Relaxed surfaces of RbGa2TiSbO8 (P42/m)

Miller indices refer to the conventional cell with roughly a = 10.2 Å, c = 6.1 Å. A slab's termination, or an adsorbate's site, needn't be the most stable one. Unless it was free, the lattice is the bulk crystal's, which may come from another functional.

A (122) slab (40 Ga, 160 O, 20 Rb, 20 Sb and 20 Ti atoms), relaxed in r2SCAN with the first 84 atoms held:
260
Lattice="11.8141 0 0 -3.1305 20.9176 0 0 0 28.1286" pbc="T T F"
Sb 2.635 3.643 11.986
Ga 7.763 8.887 11.981
Ti 1.091 14.064 12.009
Ga 6.195 19.347 11.987
O 5.048 0.076 12.55
O 2.622 1.762 12.462
O 10.096 5.33 12.516
O 7.76 7.008 12.494
O 1.102 12.23 12.488
O 8.484 15.695 12.511
O 6.219 17.457 12.456
O 0.762 3.953 12.605
O 5.904 9.2 12.583
O 3.466 10.542 12.577
O -0.779 14.402 12.566
O 4.341 19.608 12.597
O 0.071 0.605 13.038
O 7.64 4.465 13.027
O 5.203 5.807 13.021
O -1.47 11.054 12.999
O 3.635 16.317 13.007
O 10.005 2.778 13.116
O 3.347 7.999 13.11
O 1.01 9.677 13.088
O 8.485 13.245 13.142
O 6.058 14.931 13.054
O 1.757 18.468 13.148
O -0.508 20.23 13.093
Ti 10.016 0.944 13.595
Ga 3.343 6.12 13.623
Sb 8.472 11.364 13.618
Ga 1.781 16.578 13.617
O 3.008 4.12 13.907
O 8.152 9.433 13.916
O 1.426 14.585 13.934
O 6.51 19.933 13.858
Ga 1.755 0.861 13.984
Ti 6.828 6.063 13.963
Ga 0.186 11.322 13.989
Sb 5.299 16.551 13.978
Rb 5.553 2.599 14.064
Ga 9.352 4.337 14.145
Rb -1.136 7.829 14.064
Rb 3.988 13.058 14.064
Ga 7.79 14.794 14.139
Rb -2.702 18.287 14.064
O 8.098 1.079 14.222
Sb 2.677 9.565 14.151
O 6.55 11.53 14.195
O -0.176 16.683 14.212
Ti 1.148 20.053 14.166
O 1.466 6.182 14.271
Ti 1.091 4.255 14.534
Ga 6.195 9.538 14.511
Sb -0.496 14.752 14.511
Ga 4.633 19.996 14.505
O 1.102 2.421 15.013
O 8.484 5.886 15.035
O 6.219 7.648 14.98
O -0.509 12.871 14.987
O 6.966 16.439 15.04
O 4.629 18.117 15.019
O 3.466 0.733 15.101
O 11.035 4.593 15.091
O 4.341 9.799 15.122
O 1.918 11.185 15.074
O 9.446 15.062 15.129
O 2.773 20.309 15.107
O 10.344 1.245 15.524
O 3.635 6.508 15.532
O 2.072 16.916 15.546
O 6.058 5.122 15.579
O -0.508 10.421 15.618
O 8.755 11.714 15.562
O 6.874 13.886 15.641
O 4.51 15.574 15.552
O 0.216 19.108 15.634
O -2.12 20.785 15.613
O 8.485 3.436 15.666
O 1.757 8.659 15.673
Sb 8.472 1.555 16.142
Ga 1.781 6.769 16.142
Ti 6.885 12.052 16.119
Ga 0.213 17.229 16.148
O 9.363 13.816 7.941
O 10.753 3.222 8.045
O 6.325 6.703 8.027
O 4.179 8.655 7.98
O 1.49 9.633 7.966
O -0.292 11.947 8.032
Rb 7.265 11.863 8.007
O 6.739 14.931 7.964
Rb 0.786 17.31 8.021
O 2.857 19.274 7.991
O 8.206 4.515 8.103
Rb 8.773 1.176 8.209
O 1.25 1.444 8.206
O 4.646 17.055 8.155
O 0.029 20.157 8.15
Rb 2.287 6.276 8.434
O -0.91 8.3 8.545
O -2.48 18.818 8.478
Sb -0.232 10.129 8.632
O 4.421 13.46 8.602
Ti -1.669 20.587 8.59
O 5.941 2.944 8.74
Ga 6.456 4.87 8.685
Ga 5.015 15.324 8.69
Ti 9.825 4.473 8.899
Ga 3.057 9.788 8.986
Sb 8.356 15.111 8.978
Ti 4.198 18.536 9.043
Ga 1.685 20.37 9.031
Sb 5.684 8.116 9.104
Ga -1.002 13.328 9.13
Ga 0.536 2.882 9.167
O 9.597 10.362 9.221
O 2.82 15.398 9.22
O 4.549 4.94 9.264
O 7.975 20.781 9.262
Sb 2.702 13.478 9.51
Ga 7.778 18.813 9.488
Ti 4.384 2.944 9.616
Ga 9.347 8.201 9.609
O 2.624 11.549 9.777
O 5.897 18.999 9.844
O 4.213 1.092 9.93
O 9.343 6.347 9.92
O 7.447 8.597 9.864
O 7.735 16.795 9.889
O 2.359 3.326 10.011
O -0.18 4.59 9.958
O 0.742 13.711 9.966
O -1.737 15.163 9.985
O 5.023 9.838 10.056
O 3.42 20.383 10.114
O 6.739 5.258 10.548
O -1.499 20.779 10.53
O 9.169 3.77 10.569
O 2.519 9.102 10.635
O 0.019 10.405 10.561
O 7.627 14.221 10.558
O 5.183 15.573 10.577
O 3.317 17.792 10.585
O 0.991 19.423 10.612
O -0.194 2.145 10.744
O 4.808 7.357 10.665
O -1.835 12.623 10.668
Ti 9.911 10.781 11.042
Sb 11.564 0.252 11.102
Ga 4.883 5.478 11.126
Ga 3.312 15.95 11.102
Rb 5.678 12.357 11.319
Rb -1.011 17.601 11.297
Rb 7.27 1.862 11.388
O 4.609 3.443 11.446
Rb 0.533 7.032 11.371
O 9.598 8.805 11.374
O 3.01 13.86 11.4
O 8.104 19.198 11.405
Ga 3.292 0.199 11.473
Sb 8.44 5.442 11.451
Ga 1.702 10.65 11.488
Ti 6.849 15.916 11.456
Ga 10.943 3.719 11.626
Sb 2.686 19.402 11.629
O 9.653 0.39 11.704
O 2.971 5.565 11.7
Ti 4.305 9.009 11.654
O 8.069 10.882 11.704
Ga 9.356 14.175 11.656
O 1.471 15.94 11.76
O 1.453 4.808 16.425
O 6.505 10.176 16.369
O -0.093 15.234 16.424
O 5.005 20.551 16.429
Ga 0.163 1.479 16.502
Sb 5.29 6.713 16.5
Ga -1.38 11.941 16.472
Ti 3.671 17.107 16.475
Ga 6.274 15.466 16.641
O 6.497 1.755 16.682
Rb 3.837 3.336 16.741
Ga 7.814 4.999 16.656
O -0.128 6.918 16.723
Ti 1.127 10.2 16.673
O 4.966 12.256 16.728
Sb -0.464 20.674 16.677
Rb 8.987 8.514 16.832
Rb 2.298 13.759 16.809
O -1.622 17.311 16.754
Rb 7.443 19.084 16.757
Sb -0.458 4.947 17.027
Ga 4.664 10.166 17.027
Ga 3.093 20.638 17.003
Ti -1.935 15.335 17.087
O 11.301 3.054 17.385
O 6.985 6.692 17.516
O 4.659 8.324 17.544
O -2.003 13.493 17.46
O 5.457 17.014 17.494
O 3.168 18.758 17.463
O 1.938 1.429 17.559
O 9.475 5.337 17.599
O 2.793 10.543 17.551
O 0.349 11.895 17.57
O 7.957 15.711 17.568
O 1.237 20.858 17.581
O 4.556 5.733 18.015
O 8.747 1.872 18.118
O 9.713 10.953 18.143
O 2.953 16.278 18.072
O 11.287 0.609 18.171
O 6.893 4.107 18.199
O 0.241 9.321 18.24
O 7.234 12.405 18.163
O -1.367 19.768 18.208
O 2.079 7.117 18.284
O 0.529 17.519 18.265
O 5.352 14.567 18.351
Ti 6.722 2.254 18.512
Ga -1.371 17.915 18.52
Ga 0.198 7.302 18.641
Sb 5.274 12.638 18.618
O 6.558 0.259 18.864
O 0.001 5.334 18.866
O 5.156 10.718 18.909
O -1.621 15.754 18.908
Ga 10.57 2.317 18.962
Ga 8.978 12.787 18.998
Sb 2.292 17.999 19.024
Ga 6.291 5.746 19.097
Ti 3.778 7.58 19.085
Ga 4.919 16.327 19.142
Ti 1.281 0.726 19.229
Sb -0.38 11.004 19.15
Ga 4.651 0.328 19.443
O 5.165 2.254 19.389
Ga 2.961 10.792 19.439
Ti 9.645 5.529 19.539
O 3.555 12.656 19.526
Sb 8.208 15.987 19.496
O 8.886 17.816 19.584
O 10.456 7.298 19.65
Rb 5.689 19.84 19.694
O 9.857 3.755 19.923
Rb 2.333 4.023 19.92
O 2.9 0.683 20.025
O 7.947 5.959 19.978
O 3.33 9.061 19.973
O 0.353 1.976 20.084
O 5.119 6.842 20.137
Rb 7.19 8.806 20.108
O 8.268 14.169 20.096
Rb 0.711 14.252 20.122
O 3.797 17.461 20.148
O 1.651 19.412 20.102
O 1.237 11.185 20.165
O -1.387 12.3 20.187
O 6.486 16.483 20.162

A (100) slab (16 Ga, 64 O, 8 Rb, 8 Sb and 8 Ti atoms), relaxed in r2SCAN:
104
Lattice="6.0814 0 0 0 10.1287 0 0 0 36.1574" pbc="T T F"
Rb 4.579 5.135 8.24
O 4.565 8.349 8.311
O 1.532 8.399 8.307
Ti 3.038 8.533 9.336
O 0.005 0.416 9.371
O 3.039 0.445 9.407
O 3.051 2.969 9.549
O 6.062 2.862 9.584
Sb 0.009 8.565 9.55
Ga 1.515 1.605 9.663
Ga 4.566 1.568 9.695
O 6.08 6.629 10.031
O 3.066 6.718 10.065
O 1.491 8.651 10.911
O 4.616 8.681 10.919
O 4.581 4.659 11.325
Ga 1.534 6.677 11.303
O 1.504 4.658 11.356
Ga 4.566 6.727 11.357
O 1.541 2.044 11.541
Sb 3.042 3.407 11.5
O 4.536 2.036 11.562
Ti 0.004 3.475 11.553
O 3.042 6.723 12.599
O 0.007 6.766 12.625
Rb 3.04 10.013 12.927
Rb 0.002 10.103 13.054
O 3.041 3.435 13.432
O 6.079 3.394 13.411
Ti 0.003 6.745 14.498
Sb 3.042 6.719 14.544
O 1.538 8.056 14.538
O 4.546 8.056 14.535
Ga 1.531 3.522 14.694
Ga 4.55 3.522 14.694
O 1.501 5.463 14.695
O 4.583 5.463 14.694
O 1.504 1.515 15.073
O 4.578 1.514 15.074
O 3.041 3.419 15.963
O 0 3.47 16.036
Sb 0 1.522 16.417
Ti 3.041 1.467 16.38
O 0 7.181 16.448
O 0 9.713 16.429
O 3.042 9.712 16.385
O 3.042 7.09 16.492
Ga 1.516 8.453 16.542
Ga 4.568 8.452 16.542
O 1.545 1.67 17.668
O 4.537 1.671 17.669
Rb 1.52 5.066 18.079
Rb 4.561 5.063 18.078
O 1.544 8.458 18.489
O 4.537 8.459 18.489
Ga 1.514 1.676 19.616
Ga 4.566 1.676 19.615
O 0 0.416 19.729
O 0 2.947 19.71
O 3.039 3.038 19.666
Sb 0 8.606 19.74
O 3.04 0.417 19.773
Ti 3.04 8.662 19.777
O 0 6.659 20.122
O 3.04 6.71 20.194
O 1.504 8.615 21.083
O 4.577 8.614 21.084
O 1.498 4.666 21.464
O 4.581 4.666 21.463
Ga 1.531 6.607 21.463
Ga 4.55 6.606 21.463
O 1.535 2.073 21.622
O 4.544 2.072 21.619
Sb 3.04 3.409 21.614
Ti 6.079 3.384 21.659
O 0.002 6.735 22.747
O 3.041 6.693 22.726
Rb 6.079 0.025 23.103
Rb 3.041 0.116 23.231
O 6.075 3.363 23.532
O 3.039 3.406 23.559
Ti 6.078 6.653 24.604
O 1.546 8.092 24.595
O 4.541 8.084 24.616
Sb 3.039 6.722 24.657
Ga 1.516 3.401 24.8
O 1.5 5.469 24.832
O 4.577 5.471 24.801
Ga 4.548 3.451 24.855
O 1.465 1.447 25.238
O 4.59 1.477 25.247
O 3.015 3.411 26.093
O 0.002 3.5 26.126
Ga 4.567 8.524 26.495
Ga 1.515 8.561 26.462
Sb 6.072 1.564 26.607
O 3.031 7.16 26.608
O 0.02 7.267 26.573
Ti 3.043 1.596 26.821
O 3.043 9.684 26.751
O 6.076 9.713 26.786
O 1.517 1.779 27.846
O 4.55 1.73 27.851
Rb 1.503 4.993 27.917

A (110) slab (16 Ga, 64 O, 8 Rb, 8 Sb and 8 Ti atoms), relaxed in r2SCAN with the first 44 atoms held:
104
Lattice="6.0814 0 0 0 14.3241 0 0 0 30.2241" pbc="T T F"
O 0 0.338 12.447
O 0 5.035 12.403
O 3.041 5.071 12.442
O 1.497 12.212 12.43
O 4.584 12.212 12.43
O 3.041 0.313 12.549
O 1.537 7.554 12.582
O 4.545 7.554 12.582
O 1.544 2.682 13
O 4.538 2.682 13
O 0 9.832 13.021
O 3.041 9.871 12.985
Sb 0 3.674 13.786
Ti 3.041 3.721 13.773
Ga 1.524 10.827 13.799
Ga 4.558 10.827 13.799
O 1.504 4.632 14.721
O 4.577 4.632 14.721
O 3.041 11.659 14.774
O 0 11.761 14.799
Rb 1.52 0 15.112
Rb 4.561 0 15.112
Rb 0 7.162 15.112
Rb 3.041 7.162 15.112
O 0 2.563 15.425
O 3.041 2.665 15.45
O 1.504 9.692 15.504
O 4.577 9.692 15.504
Ga 1.524 3.497 16.425
Ga 4.558 3.497 16.425
Sb 0 10.65 16.438
Ti 3.041 10.603 16.451
O 0 4.492 17.203
O 3.041 4.453 17.239
O 1.544 11.642 17.224
O 4.538 11.642 17.224
O 1.537 6.771 17.642
O 4.545 6.771 17.642
O 3.041 14.011 17.675
O 1.497 2.112 17.794
O 4.584 2.112 17.794
O 0 9.289 17.821
O 3.041 9.253 17.782
O 0 13.987 17.777
O 3.357 9.903 8.147
Rb 3.031 14.237 8.119
Rb 4.832 7.497 8.152
O 0.23 9.971 8.233
O 1.527 2.797 8.261
O 4.557 2.799 8.263
Ga 1.812 10.331 9.041
Ga 4.771 10.55 9.147
Ti 3.039 3.312 9.313
Sb 0.003 3.43 9.35
O 4.57 4.583 9.945
O 2.994 11.679 9.909
O 1.522 4.56 9.967
O 5.866 11.838 9.967
O 3.063 6.849 10.521
O 1.552 13.971 10.493
O 4.492 14.001 10.502
O 3.034 2.124 10.606
O 0 6.846 10.635
O 1.555 9.286 10.641
O 4.62 9.273 10.634
O 6.08 2.11 10.689
Ti 0.002 12.97 11.285
Ga 1.522 5.886 11.418
Sb 3.039 12.935 11.403
Ga 4.569 5.873 11.454
Sb 3.064 8.484 11.636
Ga 1.502 1.237 11.703
Ga 4.575 1.237 11.704
Ti 0.029 8.525 11.659
Ga 1.51 13.08 18.524
Ga 4.576 13.084 18.528
Sb 3.017 5.834 18.592
Ti 6.052 5.807 18.562
Ti 0.008 1.39 18.842
Ga 1.518 8.45 18.771
Ga 4.553 8.437 18.806
Sb 3.048 1.354 18.878
O 1.453 5.046 19.583
O 4.536 5.044 19.587
O 0.001 7.487 19.591
O 0 12.223 19.556
O 3.049 12.185 19.596
O 1.573 0.303 19.721
O 4.552 0.344 19.73
O 3.017 7.467 19.703
O 0.206 2.422 20.269
O 3.067 2.697 20.271
O 1.535 9.737 20.281
O 4.534 9.759 20.26
Sb 6.078 10.843 20.844
Ga 1.332 3.738 21.046
Ti 3.042 11.08 20.953
Ga 4.274 3.989 21.185
Rb 0.017 0.038 22.049
O 5.871 4.297 21.983
O 1.484 11.54 21.95
O 4.594 11.54 21.953
O 2.727 4.435 22.057
Rb 1.247 6.794 22.077
